Relaxed surfaces of RhTiPt6SiBe (I4mm)

Miller indices refer to the conventional cell with roughly a = 3.9 Å, c = 19.1 Å. A slab's termination, or an adsorbate's site, needn't be the most stable one. Unless it was free, the lattice is the bulk crystal's, which may come from another functional.

A (001) slab (2 Be, 12 Pt, 2 Rh, 2 Si and 2 Ti atoms), relaxed in r2SCAN with the first 10 atoms held:
20
Lattice="3.9088 0 0 0 3.9088 0 0 0 32.3688" pbc="T T F"
Si 1.954 1.954 12.7
Pt 1.954 0 14.126
Pt 0 1.954 14.126
Be 0 0 15.484
Pt 1.954 0 16.885
Pt 0 1.954 16.885
Rh 0 0 18.807
Ti 1.954 1.954 18.752
Pt 1.954 0 20.753
Pt 0 1.954 20.753
Pt 1.954 0 7.436
Pt 0 1.954 7.436
Ti 0 0 9.215
Rh 1.954 1.954 9.246
Pt 1.954 0 11.216
Pt 0 1.954 11.216
Si 0 0 22.278
Pt 1.954 0 23.75
Pt 0 1.954 23.75
Be 1.954 1.954 24.808

A (001) slab (4 Be, 24 Pt, 4 Rh, 4 Si and 4 Ti atoms), relaxed in r2SCAN with the first 24 atoms held:
40
Lattice="5.5278 0 0 0 5.5278 0 0 0 33.7697" pbc="T T F"
Pt 1.382 1.382 12.619
Pt 4.146 1.382 12.619
Pt 1.382 4.146 12.619
Pt 4.146 4.146 12.619
Si 0 0 14.101
Si 2.764 2.764 14.101
Pt 1.382 1.382 15.527
Pt 4.146 1.382 15.527
Pt 1.382 4.146 15.527
Pt 4.146 4.146 15.527
Be 2.764 0 16.885
Be 0 2.764 16.885
Pt 1.382 1.382 18.286
Pt 4.146 1.382 18.286
Pt 1.382 4.146 18.286
Pt 4.146 4.146 18.286
Ti 0 0 20.153
Rh 2.764 0 20.208
Rh 0 2.764 20.208
Ti 2.764 2.764 20.153
Pt 1.382 1.382 22.153
Pt 4.146 1.382 22.153
Pt 1.382 4.146 22.153
Pt 4.146 4.146 22.153
Be 0 0 7.881
Pt 1.421 1.421 8.779
Pt 4.107 1.421 8.779
Pt 1.421 4.107 8.779
Pt 4.107 4.107 8.779
Rh 0 0 10.619
Ti 2.764 0 10.635
Ti 0 2.764 10.635
Rh 2.764 2.764 10.7
Si 2.764 0 23.706
Si 0 2.764 23.706
Pt 1.352 1.352 25.116
Pt 4.176 1.352 25.116
Pt 1.352 4.176 25.116
Pt 4.176 4.176 25.116
Be 2.764 2.764 26.043

A (116) slab (5 Be, 30 Pt, 5 Rh, 5 Si and 5 Ti atoms), relaxed in r2SCAN with the first 10 atoms held:
50
Lattice="5.5278 0 0 0 12.6359 0 0 0 23.4949" pbc="T T F"
Pt 1.382 3.027 11.521
Pt 4.146 3.027 11.521
Be 2.764 1.063 11.645
Ti 2.764 5.343 11.704
Rh 0 5.384 11.74
Pt 1.382 11.767 11.796
Pt 4.146 11.767 11.796
Si 2.764 9.785 11.904
Pt 1.382 7.759 11.974
Pt 4.146 7.759 11.974
Pt 1.363 6.693 7.401
Pt 4.165 6.693 7.401
Pt 1.345 2.734 7.601
Pt 4.183 2.734 7.601
Be 2.764 4.597 7.569
Rh 0 9.004 7.589
Si 2.764 0.788 7.667
Ti 2.764 8.958 7.759
Pt 1.396 11.375 7.82
Pt 4.132 11.375 7.82
Pt 1.37 4.801 9.437
Pt 4.158 4.801 9.437
Be 0 2.849 9.53
Ti 0 7.143 9.594
Pt 1.391 0.937 9.692
Pt 4.137 0.937 9.692
Rh 2.764 7.158 9.661
Si 0 11.617 9.773
Pt 1.372 9.558 9.928
Pt 4.156 9.558 9.928
Pt 1.373 1.244 13.558
Pt 4.155 1.244 13.558
Ti 0 3.571 13.837
Rh 2.764 3.611 13.826
Be 0 11.884 13.759
Pt 1.385 9.972 13.908
Pt 4.143 9.972 13.908
Pt 1.381 5.964 14.036
Pt 4.147 5.964 14.036
Si 0 7.996 14.031
Pt 1.383 12.117 15.648
Pt 4.145 12.117 15.648
Ti 2.764 1.776 15.701
Be 2.764 10.056 15.801
Rh 0 1.819 15.881
Pt 1.387 8.132 15.979
Pt 4.141 8.132 15.979
Pt 1.354 4.105 16.101
Pt 4.174 4.105 16.101
Si 2.764 6.169 16.073

A (118) slab (6 Be, 36 Pt, 6 Rh, 6 Si and 6 Ti atoms), relaxed in r2SCAN with the first 25 atoms held:
60
Lattice="5.5278 0 0 2.7639 14.5994 0 0 0 25.3724" pbc="T T F"
Pt 4.146 12.539 10.676
Pt 6.91 12.539 10.676
Be 5.528 14.473 10.802
Pt 1.382 1.835 10.96
Pt 4.146 1.835 10.96
Ti 2.764 4.101 11.472
Rh 5.528 4.137 11.513
Pt 1.382 6.454 12.084
Pt 4.146 6.454 12.084
Si 2.764 8.469 12.304
Pt 4.146 10.446 12.481
Pt 6.91 10.446 12.481
Be 2.764 12.38 12.607
Pt 4.146 14.341 12.765
Pt 6.91 14.341 12.765
Rh 2.764 2.044 13.319
Ti 5.528 2.008 13.277
Pt 1.382 4.361 13.889
Pt 4.146 4.361 13.889
Si 5.528 6.376 14.109
Pt 4.146 8.353 14.286
Pt 6.91 8.353 14.286
Be 5.528 10.287 14.412
Pt 4.146 12.248 14.57
Pt 6.91 12.248 14.57
Pt 1.38 6.182 7.454
Pt 4.148 6.182 7.454
Rh 5.528 8.367 7.935
Ti 2.764 8.354 8.127
Pt 4.131 10.665 8.498
Pt 6.925 10.665 8.498
Si 2.764 12.713 8.658
Pt 1.421 0.036 8.869
Pt 4.107 0.036 8.869
Be 5.528 1.897 9.057
Pt 1.394 3.904 9.164
Pt 4.134 3.904 9.164
Rh 2.764 6.195 9.712
Ti 5.528 6.164 9.654
Pt 4.162 8.539 10.331
Pt 6.893 8.539 10.331
Si 5.528 10.594 10.463
Ti 5.528 14.519 15.126
Rh 2.764 14.564 15.134
Pt 1.388 2.265 15.649
Pt 4.139 2.265 15.649
Si 2.764 4.355 15.936
Pt 1.401 6.37 16.169
Pt 4.127 6.37 16.169
Be 2.764 8.284 16.218
Pt 4.156 10.206 16.356
Pt 6.9 10.206 16.356
Ti 2.764 12.484 16.754
Rh 5.528 12.491 16.934
Pt 1.419 0.125 17.456
Pt 4.109 0.125 17.456
Si 5.528 2.112 17.692
Be 5.528 5.733 17.783
Pt 1.404 4.036 17.875
Pt 4.123 4.036 17.875

A (114) slab (5 Be, 30 Pt, 5 Rh, 5 Si and 5 Ti atoms), relaxed in r2SCAN with the first 19 atoms held:
50
Lattice="5.5278 0 0 2.7639 11.0213 0 0 0 26.1627" pbc="T T F"
Pt 4.146 6.47 11.188
Pt 6.91 6.47 11.188
Ti 2.764 4.046 11.38
Rh 5.528 4.094 11.408
Pt 1.382 1.737 11.639
Pt 4.146 1.737 11.639
Be 5.528 10.854 12.132
Pt 4.146 8.986 12.647
Pt 6.91 8.986 12.647
Si 5.528 7.059 13.127
Pt 1.382 5.083 13.579
Pt 4.146 5.083 13.579
Rh 2.764 2.707 13.799
Ti 5.528 2.66 13.771
Pt 1.382 0.351 14.03
Pt 4.146 0.351 14.03
Be 2.764 9.467 14.523
Pt 4.146 7.599 15.038
Pt 6.91 7.599 15.038
Be 2.764 2.296 7.671
Pt 1.325 0.635 7.88
Pt 4.203 0.635 7.88
Si 5.528 9.784 8.298
Pt 4.155 7.839 8.796
Pt 6.901 7.839 8.796
Rh 2.764 5.448 9.074
Pt 1.369 3.168 9.186
Pt 4.159 3.168 9.186
Ti 5.528 5.454 9.176
Be 5.528 1.225 9.725
Pt 4.155 10.355 10.261
Pt 6.901 10.355 10.261
Si 2.764 8.453 10.68
Si 2.764 5.706 15.601
Pt 1.381 3.741 15.96
Pt 4.147 3.741 15.96
Ti 2.764 1.333 16.187
Rh 5.528 1.384 16.16
Pt 4.158 10.01 16.343
Pt 6.898 10.01 16.343
Be 5.528 7.995 16.939
Pt 4.147 6.164 17.533
Pt 6.908 6.164 17.533
Si 5.528 4.243 17.934
Pt 1.41 2.246 18.33
Pt 4.118 2.246 18.33
Ti 2.764 10.976 18.33
Rh 5.528 10.984 18.505
Pt 4.121 8.678 18.654
Pt 6.935 8.678 18.654
